Relaxed structures: R-3m Sb(0001) on Cmcm CaAg(001)

7 cells of Sb(0001) on 5 of CaAg(001), with [5-4-10] along [010]; the film is strained by +0.3% and −1.6% in the plane and +0.8% along its normal. The learned potential PET-MAD placed the film on the substrate, for up to three pairs of terminations. DFT then relaxed up to 6 Å on each side of the interface, with the rest of the substrate held and the rest of the film rigid, and the same atoms of each slab alone.

The interface (Ag25Ca25Sb56), relaxed in r2SCAN+rVV10:
106
Lattice="0 11.2761 0 -9.9486 5.638 0 0 0 38.4" pbc="T T F"
Ca -5.97 4.098 6.968
Ca -1.991 4.097 6.968
Ag -7.957 6.564 6.993
Ag -3.978 6.564 6.993
Ca -7.96 9.736 6.968
Ca -3.981 9.736 6.968
Ca -0.001 9.736 6.968
Ag -9.947 12.202 6.993
Ag -5.968 12.202 6.993
Ag -1.988 12.202 6.993
Ca 0.001 1.609 9.23
Ag -7.96 4.778 9.217
Ag -3.981 4.778 9.217
Ag -0.001 4.778 9.217
Ca -5.968 7.247 9.23
Ca -1.989 7.247 9.23
Ag -5.97 10.416 9.217
Ag -1.991 10.416 9.217
Ca -7.958 12.885 9.23
Ca -3.979 12.885 9.23
Ca -5.969 4.038 11.534
Ca -1.99 4.038 11.534
Ag -7.959 6.462 11.534
Ag -3.979 6.462 11.534
Ag 0 6.462 11.534
Ca -7.959 9.676 11.534
Ca -3.979 9.676 11.534
Ca 0 9.676 11.534
Ag -5.969 12.1 11.534
Ag -1.99 12.1 11.534
Ca -5.964 7.315 13.662
Ca -7.973 12.913 13.714
Ag -7.928 4.765 13.822
Ca -9.919 7.229 13.824
Ag -4.049 4.846 13.938
Ca -1.993 7.253 13.881
Ag -9.918 10.413 13.935
Ag -1.931 10.502 13.912
Ag -6.026 10.471 13.951
Ca -3.974 12.899 13.991
Ag -7.667 6.475 15.946
Ag -4.505 6.616 16.164
Ag -9.401 12.005 16.234
Ag -6.584 12.046 16.247
Ag -1.745 12.141 16.246
Ca -3.901 9.898 16.335
Ca -9.819 15.396 16.331
Ca -6.074 4.034 16.396
Ca -2.139 4.202 16.5
Ca -8.083 9.317 16.455
Sb -1.906 7.47 16.968
Sb -4.16 13.036 17.286
Sb -7.901 13.584 18.479
Sb -8.462 6.37 18.578
Sb -4.384 5.574 18.839
Sb -5.911 9.572 18.786
Sb -0.103 5.03 18.896
Sb -1.26 11.322 18.984
Sb -0.909 8.473 19.517
Sb -2.482 3.616 19.826
Sb -5.614 12.257 19.767
Sb -6.787 4.647 20.168
Sb -8.318 8.796 20.207
Sb -3.897 8.075 20.254
Sb -0.661 2.365 22.342
Sb -4.886 3.158 22.34
Sb -2.101 6.343 22.326
Sb -6.308 7.155 22.292
Sb -7.727 11.224 22.325
Sb -3.512 10.419 22.351
Sb -9.184 15.245 22.352
Sb -0.169 4.782 23.87
Sb -4.433 5.588 23.87
Sb -8.697 6.393 23.87
Sb -1.59 8.809 23.87
Sb -5.854 9.615 23.87
Sb -3.012 12.836 23.87
Sb -7.275 13.642 23.87
Sb -2.538 3.977 26.151
Sb -6.802 4.782 26.151
Sb -3.959 8.004 26.151
Sb -8.223 8.809 26.151
Sb -1.117 11.226 26.151
Sb -5.38 12.031 26.151
Sb -9.644 12.836 26.151
Sb -0.636 2.376 27.653
Sb -4.9 3.182 27.653
Sb -2.058 6.403 27.653
Sb -6.321 7.209 27.653
Sb -3.479 10.43 27.653
Sb -7.742 11.236 27.653
Sb -9.164 15.263 27.653
Sb -0.15 4.816 29.994
Sb -4.414 5.622 29.994
Sb -8.678 6.427 29.994
Sb -1.571 8.844 29.994
Sb -5.835 9.649 29.994
Sb -2.993 12.871 29.994
Sb -7.256 13.676 29.994
Sb -2.512 4.023 31.507
Sb -6.775 4.829 31.507
Sb -3.933 8.051 31.507
Sb -8.197 8.856 31.507
Sb -1.091 11.272 31.507
Sb -5.354 12.078 31.507
Sb -9.618 12.883 31.507

The strained slab of R-3m Sb(0001) alone (Sb56), relaxed in r2SCAN+rVV10:
56
Lattice="0 11.2761 0 -9.9486 5.638 0 0 0 26.88" pbc="T T F"
Sb -0.227 4.711 6.933
Sb -4.49 5.517 6.935
Sb -8.754 6.322 6.933
Sb -1.648 8.739 6.932
Sb -5.912 9.545 6.934
Sb -3.068 12.766 6.934
Sb -7.333 13.57 6.935
Sb -2.59 3.915 8.463
Sb -6.854 4.72 8.463
Sb -4.011 7.943 8.462
Sb -8.275 8.747 8.462
Sb -1.168 11.163 8.462
Sb -5.431 11.969 8.463
Sb -9.697 12.775 8.462
Sb -0.673 2.331 10.789
Sb -4.937 3.137 10.789
Sb -2.095 6.358 10.789
Sb -6.358 7.164 10.789
Sb -3.516 10.386 10.789
Sb -7.78 11.191 10.788
Sb -9.201 15.218 10.789
Sb -0.193 4.757 12.305
Sb -4.457 5.563 12.305
Sb -8.72 6.368 12.305
Sb -1.614 8.785 12.305
Sb -5.878 9.59 12.305
Sb -3.035 12.812 12.305
Sb -7.299 13.617 12.305
Sb -2.562 3.952 14.586
Sb -6.825 4.757 14.586
Sb -3.983 7.979 14.586
Sb -8.246 8.785 14.586
Sb -1.14 11.201 14.586
Sb -5.404 12.006 14.586
Sb -9.668 12.812 14.586
Sb -0.66 2.352 16.089
Sb -4.924 3.157 16.089
Sb -2.081 6.379 16.089
Sb -6.345 7.184 16.089
Sb -3.502 10.406 16.089
Sb -7.766 11.211 16.089
Sb -9.187 15.238 16.089
Sb -0.174 4.792 18.429
Sb -4.438 5.597 18.429
Sb -8.701 6.403 18.429
Sb -1.595 8.819 18.429
Sb -5.859 9.624 18.429
Sb -3.016 12.846 18.429
Sb -7.28 13.652 18.429
Sb -2.535 3.999 19.942
Sb -6.799 4.804 19.942
Sb -3.957 8.026 19.942
Sb -8.22 8.831 19.942
Sb -1.114 11.248 19.942
Sb -5.378 12.053 19.942
Sb -9.642 12.859 19.942
